Relaxed structures: amorphous Al50Si28Y22 oxynitride with 30% N

A learned potential made each cell by melting and quenching, and DFT then relaxed it at 0 K.

A cell of the glass, with its volume free (Al21N18O42Si12Y9), relaxed in r2SCAN+rVV10:
102
Lattice="10.7602 0 0 0 10.7602 0 0 0 10.7602" pbc="T T T"
N 0.084 1.146 0.017
O 8.675 6.795 0.185
Y 10.377 5.427 0.268
Al 6.911 6.585 0.278
Al 8.577 8.595 0.292
N 4.358 8.669 0.311
N 1.605 4.177 0.378
Si 6.157 0.846 0.502
O 7.237 1.995 0.645
O 8.93 3.99 0.667
N 3.953 5.519 0.691
Al 3.174 7.309 0.71
O 6.549 4.948 0.916
Si 5.04 4.258 0.969
N 6.954 8.245 1.221
Si 0.793 9.026 1.256
O 9.912 8.821 1.412
Si 5.474 9.111 1.529
N 1.647 7.654 1.745
N 5.693 0.026 1.812
Si 0.274 1.006 1.757
O 1.194 10.422 1.974
O 1.007 2.334 2.212
Al 1.7 3.915 2.153
O 5.289 3.387 2.352
Y 7.7 3.62 2.513
O 0.304 5.116 2.516
O 9.735 0.77 2.731
O 4.875 8.798 3.007
Al 0.883 6.705 3.105
Y 8.367 7.671 3.223
N 2.79 3.973 3.574
O 7.444 1.512 3.667
Al 4.342 3.056 3.842
O 7.382 5.722 3.754
Si 9.039 1.482 4.032
O 9.371 3.095 3.994
O 10.343 7.47 4.029
Y 5.819 0.058 4.083
O 4.539 6.485 4.219
Al 4.118 8.168 4.412
O 1.731 6.087 4.5
O 7.765 9.244 4.502
N 4.019 1.412 4.655
Y 0.51 3.987 4.746
Al 3.338 5.285 4.814
O 1.01 1.8 4.905
Al 6.007 5.704 4.866
O 2.591 8.642 5.077
N 5.12 4.111 5.239
Si 2.598 1.843 5.459
N 9.358 0.769 5.622
O 5.176 9.073 5.565
Al 8.63 9.872 5.864
Y 0.89 7.488 5.979
O 2.42 3.359 6.176
O 7.013 2.474 6.25
O 6.256 6.632 6.423
Al 0.341 1.132 6.508
O 3.228 5.939 6.549
O 2.164 0.802 6.685
Si 5.671 3.286 6.664
O 9.813 8.934 6.806
Al 8.504 1.947 6.88
O 10.09 2.865 6.866
N 0.482 5.254 6.886
Al 6.27 8.455 6.895
Y 3.383 9.754 6.856
O 7.242 10.023 7.028
Al 2.21 4.695 7.287
O 4.729 2.305 7.6
Si 10.196 4.295 7.749
O 1.799 8.532 7.652
O 6.145 4.424 7.785
Al 7.267 5.905 7.83
O 7.93 7.59 7.799
O 8.673 4.819 8.068
O 0.267 0.467 8.247
N 5.007 8.613 8.232
Y 4.435 6.364 8.35
Si 9.254 8.4 8.277
N 8.287 1.507 8.656
Al 7.291 10.7 8.684
N 3.143 4.41 8.826
O 10.382 7.437 8.944
Al 3.865 2.749 9.061
O 3.224 10.304 9.145
O 10.678 3.798 9.226
Al 1.286 7.978 9.181
Al 9.696 0.581 9.437
O 6.437 6.208 9.405
Al 1.621 0.231 9.543
N 8.752 9.613 9.457
O 2.365 1.89 9.571
Si 4.611 9.535 9.602
N 5.848 0.04 9.812
Y 7.506 3.466 9.792
N 2.367 6.741 9.864
Al 0.948 2.742 10.246
Si 2.697 5.121 10.294
O 1.108 9.336 10.367
O 4.988 3.122 10.48

A cell of the glass, with its volume free (Al20N17O40Si11Y9), relaxed in r2SCAN+rVV10:
97
Lattice="10.5071 0 0 0 10.5071 0 0 0 10.5071" pbc="T T T"
Al 0.655 1.532 0.119
N 0.207 5.215 0.128
O 6.316 0.74 0.264
O 9.355 0.76 0.349
O 7.638 3.821 0.444
O 2.948 7.37 0.496
Al 3.479 3.132 0.563
Al 9.809 6.682 0.766
O 2.508 4.523 1.006
O 10.479 8.364 1.04
Y 3.375 9.299 1.449
O 1.471 10.494 1.427
Al 0.818 4.248 1.602
Y 6.642 7.421 1.624
O 0.237 2.522 1.655
Al 6.461 0.302 2.004
Al 7.901 4.655 2.033
Al 9.43 1.316 2.056
O 4.197 2.878 2.118
O 6.163 5.137 2.145
N 8.655 6.329 2.115
O 7.666 1.576 2.304
Si 0.556 9.381 2.252
Y 2.822 6.408 2.412
O 4.658 7.828 2.596
O 4.784 0.117 2.682
N 7.172 9.354 2.907
Al 5.117 4.106 3.027
N 9.873 10.3 3.001
N 1.033 5.18 3.155
N 1.659 8.404 3.182
O 8.478 3.752 3.415
Y 3.863 1.689 3.927
Al 7.502 2.383 3.897
O 3.914 5.083 3.895
Si 8.48 9.908 3.904
O 5.801 2.852 4.069
Y 9.781 6.314 4.106
Y 5.328 8.917 4.447
Al 1.843 4.466 4.625
N 8.132 0.874 4.809
Si 1.876 8.365 4.896
O 8.775 8.724 5.033
O 2.431 2.882 5.096
O 5.83 6.886 5.092
Al 4.258 6.001 5.422
O 1.752 9.961 5.408
N 3.399 7.796 5.519
O 8.349 5.484 5.623
O 0.791 7.325 5.577
O 0.418 4.815 5.68
N 4.297 0.398 5.783
O 2.778 5.173 6.162
Al 6.847 6.072 6.218
O 5.631 4.775 6.349
Si 8.315 1.476 6.401
O 6.597 9.658 6.407
Si 2.716 0.225 6.485
Al 9.43 4.398 6.467
Si 5.712 0.517 6.743
N 6.635 1.991 6.666
N 9.435 2.661 6.687
Al 8.397 9.273 6.68
Al 2.603 3.259 6.946
Al 1.172 5.986 6.886
Si 5.768 3.382 7.243
N 1.967 1.498 7.372
Al 3.237 7.998 7.393
O 4.241 2.993 7.487
N 8.907 0.338 7.64
O 9.432 8.198 7.667
Al 0.061 1.578 7.799
N 7.201 6.872 7.817
O 2.957 9.699 7.779
N 9.825 5.437 7.994
O 1.932 7.05 8.071
O 1.635 4.354 8.239
O 5.477 0.481 8.343
Si 8.832 6.803 8.316
O 4.554 7.195 8.256
O 6.69 3.78 8.553
Si 6.035 7.355 8.979
Al 2.591 0.589 9.058
Si 0.154 4.376 9.161
O 0.861 0.197 9.318
N 10.286 2.711 9.318
Y 8.053 2.134 9.537
Y 2.998 5.8 9.61
Y 9.662 9.423 9.613
Si 5.506 10.236 9.761
O 8.874 7.258 9.889
N 6.238 8.749 9.925
O 4.545 4.048 10.07
Al 6.211 4.492 10.13
O 3.892 10.316 10.104
O 6.066 6.227 10.179
O 2.435 1.966 10.286

A cell of the glass, with its volume free (Al21N18O42Si12Y9), relaxed in r2SCAN+rVV10:
102
Lattice="10.6419 0 0 0 10.6419 0 0 0 10.6419" pbc="T T T"
Al 0.044 8.587 0.063
O 7.953 6.247 0.155
O 2.575 0.405 0.26
O 3.441 3.381 0.677
O 5.538 2.02 0.775
N 4.774 9.762 0.872
N 7.177 8.52 1.021
Y 9.887 4.037 1.113
N 0.575 2.086 1.164
Si 7.051 1.414 1.253
O 4.816 6.288 1.445
O 1.42 5.642 1.482
Si 8.318 7.182 1.47
O 9.771 8.114 1.464
Si 3.284 10.233 1.525
Si 4.255 2.386 1.69
O 7.907 2.701 1.821
Si 6.016 9.443 1.995
O 9.327 5.871 2.23
O 3.605 1.045 2.405
N 2.48 9.074 2.389
N 6.751 0.295 2.514
Y 3.286 5.093 2.481
O 9.703 0.485 2.723
Si 0.184 1.638 2.758
O 7.339 6.795 2.824
O 4.457 3.235 3.026
Al 5.59 6.672 2.956
Y 0.633 7.282 3.021
N 10.186 3.174 3.309
Al 8.369 2.92 3.527
N 5.319 8.488 3.458
Al 8.237 0.143 3.577
Si 3.382 8.482 3.69
O 1.323 1.125 3.885
Al 8.478 5.806 3.888
N 2.79 6.913 4.026
O 7.523 4.277 4.167
O 5.074 5.492 4.156
N 8.309 9.204 4.374
O 2.24 4.178 4.487
Y 3.245 2.102 4.558
Al 0.376 4.143 4.634
N 10.196 5.822 4.638
O 0.456 8.876 4.644
O 8.257 1.611 4.685
Al 6.834 8.28 4.781
O 3.094 9.541 4.965
O 7.344 6.579 5.226
Al 1.308 10.444 5.24
Al 6.072 4.552 5.277
Al 2.846 5.705 5.423
Si 9.637 9.216 5.405
Al 9.555 1.742 5.946
O 5.091 3.041 5.852
O 0.112 3.087 6.04
N 10.214 0.052 6.124
O 2.376 0.915 6.3
Al 10.595 6.537 6.253
O 6.286 8.724 6.389
N 9.371 7.917 6.537
O 1.474 5.761 6.568
O 4.075 5.504 6.678
O 7.185 4.615 6.792
Al 8.07 6.272 6.799
Y 4.267 9.381 6.826
O 5.252 0.671 7.139
Si 5.051 2.273 7.32
O 8.655 2.367 7.385
O 9.606 5.589 7.515
Al 7.283 8.68 7.828
O 1.147 8.766 7.821
Si 7.629 3.527 7.954
Y 0.65 4.076 8.042
Al 10.073 8.679 8.045
Al 2.383 1.153 8.052
Si 3.756 5.942 8.234
O 6.286 2.708 8.309
O 7.426 6.931 8.313
N 3.74 2.413 8.42
N 3.893 7.598 8.475
N 8.617 9.638 8.631
O 3.18 10.229 8.611
Y 9.303 0.984 9.026
N 0.938 1.795 9.027
Al 2.442 8.588 8.964
N 2.444 5.136 9.106
O 6.132 9.203 9.122
O 8.335 4.168 9.24
O 4.927 5.145 9.197
Al 8.978 5.982 9.328
O 9.926 7.575 9.455
Y 5.069 0.494 9.644
Al 3.699 3.842 9.611
O 10.558 5.153 9.968
Y 5.702 7.101 10.17
Al 7.574 9.625 10.204
N 7.526 0.779 10.428
Al 1.441 6.016 10.392
O 1.655 7.833 10.41
O 0.133 10.319 10.43
Si 1.093 1.07 10.587

A cell of the glass, with its volume free (Al20N17O40Si11Y9), relaxed in r2SCAN+rVV10:
97
Lattice="10.3917 0 0 0 10.3917 0 0 0 10.3917" pbc="T T T"
O 6.875 8.568 0.071
O 3.516 9.655 0.23
Y 3.297 3.447 0.416
O 1.705 1.625 0.726
N 6.616 5.936 0.653
O 2.125 7.344 0.8
O 5.59 2.182 0.923
Al 8.038 7.33 1.183
O 9.324 8.673 1.194
Al 0.012 1.513 1.464
N 9.875 3.296 1.578
O 9.377 6.144 1.68
O 5.509 10.266 1.905
N 4.579 7.462 2.041
Y 7.557 2.524 2.102
Si 5.875 6.353 2.154
Si 2.929 7.193 2.242
O 0.714 10.308 2.234
Al 4.734 1.44 2.393
O 3.835 3.078 2.496
Al 9.474 9.604 2.641
O 8.929 0.892 2.722
Al 9.509 4.723 2.739
N 2.705 5.567 2.741
N 7.064 7.513 2.728
Al 5.634 8.787 2.762
O 3.163 0.695 3.021
Si 2.014 9.97 3.184
N 5.468 5.127 3.328
N 2.248 8.321 3.342
Si 3.881 4.465 3.358
O 6.05 1.633 3.628
N 8.049 4.161 3.831
O 0.179 4.936 4.119
O 9.09 8.921 4.201
Al 1.81 5.362 4.374
Al 7.568 8.002 4.407
Si 6.676 4.857 4.537
N 6.102 9.23 4.545
O 1.382 10.234 4.725
Si 5.935 0.51 4.815
N 3.124 4.098 4.846
O 7.034 6.419 5.245
Al 1.964 8.4 5.217
Y 2.246 1.939 5.289
Y 9.454 0.455 5.437
O 0.104 2.34 5.434
O 4.454 0.886 5.456
O 1.641 6.653 5.567
N 5.955 3.892 5.812
Y 9.431 4.241 5.879
O 3.567 8.509 5.929
N 7.073 0.989 6.058
Al 4.12 4.259 6.361
Y 5.475 7.578 6.579
Al 3.951 10.027 6.635
Si 6.61 2.593 6.703
O 0.877 8.595 6.707
O 9.593 6.633 6.841
O 7.776 8.818 6.854
O 4.253 5.851 7.015
Si 0.876 6.798 7.079
N 2.571 0.621 7.241
O 0.767 4.907 7.167
O 8.036 3.038 7.391
Si 6.922 10.159 7.367
N 2.82 3.373 7.522
O 9.885 0.462 7.579
N 5.363 9.681 7.735
Al 1.086 10.059 7.729
O 5.449 2.375 7.867
Al 8.437 7.457 7.868
Al 3.713 1.884 7.987
Si 1.331 3.815 8.235
O 6.855 6.688 8.318
N 1.876 6.903 8.499
Al 3.521 5.971 8.609
O 7.53 0.475 8.695
O 0.052 2.821 8.709
Al 8.964 1.588 8.775
O 9.444 8.028 9.171
Y 6.81 4.44 9.288
O 4.306 7.461 9.271
O 9.071 5.164 9.46
N 1.32 9.676 9.527
O 4.438 4.766 9.556
O 3.595 1.48 9.663
Al 2.691 8.239 9.741
O 1.52 4.436 9.779
Al 5.964 7.229 9.847
O 8.063 2.777 10.008
Y 5.704 0.104 10.142
Al 9.9 9.466 10.076
Al 9.619 3.67 10.184
Si 2.412 0.423 10.257
Y 0.31 6.395 10.264
O 9.582 0.773 10.377

A cell of the glass, with its volume free (Al21N18O42Si12Y9), relaxed in r2SCAN+rVV10:
102
Lattice="10.6201 0 0 0 10.6201 0 0 0 10.6201" pbc="T T T"
O 0.652 3.483 0.125
O 3.098 2.467 0.232
O 9.959 6.388 0.361
N 7.305 6.907 0.505
O 9.171 9.123 0.636
O 8.064 4.155 0.747
Si 5.77 6.523 0.813
O 2.235 6.817 0.853
Al 5.585 9.602 0.948
Y 0.483 8.213 0.994
O 4.2 0.14 1.168
O 4.891 7.934 1.192
N 1.514 10.401 1.169
O 9.807 1.51 1.306
Al 1.897 3.164 1.316
Al 8.525 5.802 1.255
O 3.108 4.37 1.792
Y 7.764 2.051 2.04
O 6.786 10.328 2.01
Al 8.379 9.645 2.057
O 5.559 5.735 2.22
Al 0.292 0.653 2.374
O 5.52 2.913 2.36
Al 2.197 5.772 2.359
Al 2.964 10.4 2.573
N 1.245 2.225 2.75
Al 4.504 4.512 2.911
N 0.691 4.892 2.945
Al 4.611 7.462 2.989
O 9.26 0.182 3.157
N 8.585 5.979 3.186
O 3.87 9.038 3.291
O 0.764 7.709 3.376
O 3.466 6.239 3.493
O 8.575 8.576 3.463
Si 0.197 3.336 3.568
O 6.213 7.807 3.607
Si 5.053 2.256 3.81
N 9.086 3.116 3.757
Al 10.42 6.224 3.76
N 1.43 10.395 3.831
N 3.803 1.071 3.889
Si 7.701 7.263 3.898
Al 2.023 1.541 4.33
O 6.478 1.528 4.369
N 4.503 3.659 4.547
Si 1.101 8.897 4.55
Al 8.544 4.679 4.645
Al 8.905 9.982 4.719
Y 5.126 10.04 4.855
Al 7.975 2.286 5.169
N 0.925 2.909 5.186
O 10.283 9.057 5.365
N 10.242 5.492 5.475
N 7.789 6.929 5.593
O 1.982 8.268 5.809
N 7.27 9.583 5.755
N 8.972 0.923 5.936
O 5.067 7.932 5.873
N 7.622 3.867 5.991
Si 0.923 4.427 5.997
O 2.475 4.974 6.073
Al 3.9 3.822 6.197
Si 6.677 8.033 6.274
Al 9.151 6.318 6.786
Y 3.422 6.84 6.804
O 1.701 0.526 6.946
Si 7.975 10.602 6.976
O 4.947 4.879 7.238
O 4.343 10.34 7.171
Y 10.555 1.95 7.253
O 3.57 2.411 7.363
Al 6.825 4.691 7.398
O 0.559 4.016 7.523
Y 0.433 9.024 7.47
Si 3.163 0.791 7.653
O 6.919 0.894 7.747
O 10.285 7.071 7.939
O 6.47 8.127 7.886
O 7.993 5.889 8.04
O 8.968 9.726 7.964
Al 5.062 9.148 8.482
O 3.753 7.957 8.76
O 6.582 3.905 9.013
O 2.547 5.544 8.958
O 9.31 3.421 9.12
N 2.936 0.341 9.32
Y 4.317 3.883 9.315
O 0.315 1.006 9.391
Y 0.326 5.179 9.388
Al 6.655 0.824 9.466
Y 8.167 8.008 9.455
O 0.999 9.045 9.585
O 5.156 1.772 9.754
Si 7.84 3.39 9.909
N 6.094 9.749 9.86
Al 3.272 6.764 10.012
Si 1.417 10.562 10.081
O 4.776 5.835 10.326
N 7.863 1.786 10.368
Al 9.992 2.19 10.377
Si 3.884 1.116 10.502

A cell of the glass, with its volume free (Al20N17O40Si11Y9), relaxed in r2SCAN+rVV10:
97
Lattice="10.4034 0 0 0 10.4034 0 0 0 10.4034" pbc="T T T"
Al 1.558 1.421 0.388
O 5.71 8.907 0.446
O 8.258 1.232 0.844
Al 0.145 4.309 0.812
Al 7.184 10.082 0.764
O 4.852 6.565 0.941
N 8.631 8.812 0.862
O 8.718 3.982 0.965
O 3.934 3.878 1.093
Al 10.125 9.762 1.238
O 0.727 2.679 1.309
N 1.291 8.622 1.328
Al 5.161 8.095 1.889
N 2.393 0.842 1.98
Y 4.452 1.822 2.012
Al 4.874 5.094 1.991
Y 8.173 6.151 1.972
Al 8.57 2.49 2.075
O 6.181 0.237 2.239
N 0.146 5.407 2.276
Si 2.365 9.543 2.309
O 6.525 4.669 2.435
O 3.84 8.988 2.41
O 10.078 0.361 2.695
Al 0.892 1.642 2.845
N 6.336 7.713 3.246
Y 0.736 7.247 3.306
N 7.418 2.234 3.546
O 9.937 2.766 3.472
O 4.371 5.848 3.644
Si 6.654 0.747 3.718
O 4.704 3.351 3.742
Al 0.354 4.319 3.692
N 8.988 7.419 3.759
O 1.754 9.159 3.796
Si 7.68 8.387 4.103
Al 6.442 3.729 4.16
O 7.784 10.038 4.238
N 1.96 3.838 4.443
Si 5.607 6.706 4.472
O 1.37 1.215 4.595
O 5.392 0.619 4.729
Al 3.662 4.454 4.683
O 6.843 5.566 4.858
O 10.037 5.238 5.028
Y 9.441 1.083 5.124
Al 1.61 9.9 5.325
Al 8.495 6.43 5.424
Si 1.791 2.575 5.532
O 1.822 6.744 5.526
O 4.894 7.494 5.642
O 7.439 7.986 5.697
O 6.293 3.119 5.893
Al 4.302 0.814 6.083
Si 0.531 6.041 6.177
O 3.195 2.199 6.261
O 4.139 4.917 6.305
N 0.137 9.837 6.435
N 3.048 9.931 6.371
N 0.533 2.428 6.665
N 9.716 7.04 6.672
O 8.038 1.294 6.887
Si 7.431 2.874 6.965
N 8.602 4.095 7.024
Y 3.37 7.851 7.073
Y 6.91 9.414 7.328
Si 10.153 3.625 7.543
O 0.786 5.014 7.505
Si 10.181 8.474 7.461
O 5.065 0.794 7.713
Y 1.918 0.74 7.95
Si 4.364 5.055 7.877
N 1.231 7.983 8.414
O 5.721 5.713 8.487
O 3.131 5.947 8.526
O 5.249 8.4 8.464
N 8.832 8.841 8.478
O 6.86 2.851 8.564
O 4.256 3.623 8.702
Al 5.276 2.142 8.857
Al 1.16 6.178 9.005
O 9.886 3.211 9.11
Y 8.899 0.973 9.153
Y 7.96 4.766 9.243
O 6.87 0.026 9.369
O 2.373 2.272 9.542
O 3.156 9.767 9.478
Al 4.946 9.974 9.525
Al 5.713 7.122 9.737
O 9.855 6.444 9.765
Si 8.709 7.778 9.867
Al 1.625 9.003 9.93
N 0.5 0.167 9.983
Al 2.971 3.862 9.999
O 1.518 4.864 10.177
N 7.42 6.71 10.17
O 4.895 1.299 10.337
